Fr2PtF4 (P4/mmm)

Fr2PtF4 was modelled from Fr2PtCl4 (P4/mmm; itself a constructed crystal) by replacing Cl by F.

The DFT code relaxed the cell in r2SCAN, with the DFT code's soft PAW datasets, plane waves to 500 eV, Gaussian smearing of 0.02 eV. A copy was also relaxed with the hybrid HSE06, PBEsol and the machine-learned potential PET-MAD-S 1.6.

Computing times, on virtual CPUs of a shared AMD EPYC server
Method | k-points | One run
r2SCAN | 3×3×5 | 22 s on 1 CPU
PBEsol | 3×3×5 | 20 s on 1 CPU
HSE06 | 3×3×4 | 55 s on 1 CPU
PET-MAD-S 1.6 | n/a | under 1 s on 1 CPU
One run is the wall time to compute the 7-atom cell from scratch, at fixed geometry with those k-points, plus any analysis of its bands, orbitals and charges, which differs between methods. Semilocal runs correct the energies, forces and stresses of HSE06 for a coarse k-mesh, and a single run's time leaves them out.

Spin-orbit coupling is left out of the properties listed below, though the crystal holds Pt. The HSE06 k-mesh is coarse, which can put its gap about 0.05 eV off.

Band gap (eV): r2SCAN gives 3.06, HSE06 gives 4.34, PBEsol gives 2.49
Formation energy (eV/atom): r2SCAN gives −2.274, HSE06 gives −2.188, PBEsol gives −2.038, PET-MAD-S 1.6 gives −2.344
Volume per atom (Å³): r2SCAN gives 26.18, HSE06 gives 27.15, PBEsol gives 25.39, PET-MAD-S 1.6 gives 25.19
Mean static permittivity: r2SCAN gives 5.4, PBEsol gives 6.1
Bulk modulus (GPa): HSE06 gives 16, PBEsol gives 18, PET-MAD-S 1.6 gives 23
Harmonic-mean electron mass (m_e): r2SCAN gives 2.252, HSE06 gives 0.530, PBEsol gives 2.124

In r2SCAN the gap is indirect; the valence edge is mainly Pt d and F p; the conduction edge is mainly Pt d and F p.

At 0 K, r2SCAN finds no imaginary vibration at the zone centre, though PET-MAD-S 1.6 finds a vibration that is very soft or unstable.

The crystal is tetragonal (P4/mmm). Its primitive cell in fractional coordinates:
a, b, c = 6.599, 6.599, 4.207 Å; α, β, γ = 90°, 90°, 90°
F 0.2129 0.2129 0
F 0.7871 0.7871 0
F 0.7871 0.2129 0
F 0.2129 0.7871 0
Pt 0 0 0
Fr 0 0.5 0.5
Fr 0.5 0 0.5

Fr has 8 F at 3.16 Å; Pt has 4 F at 1.99 Å.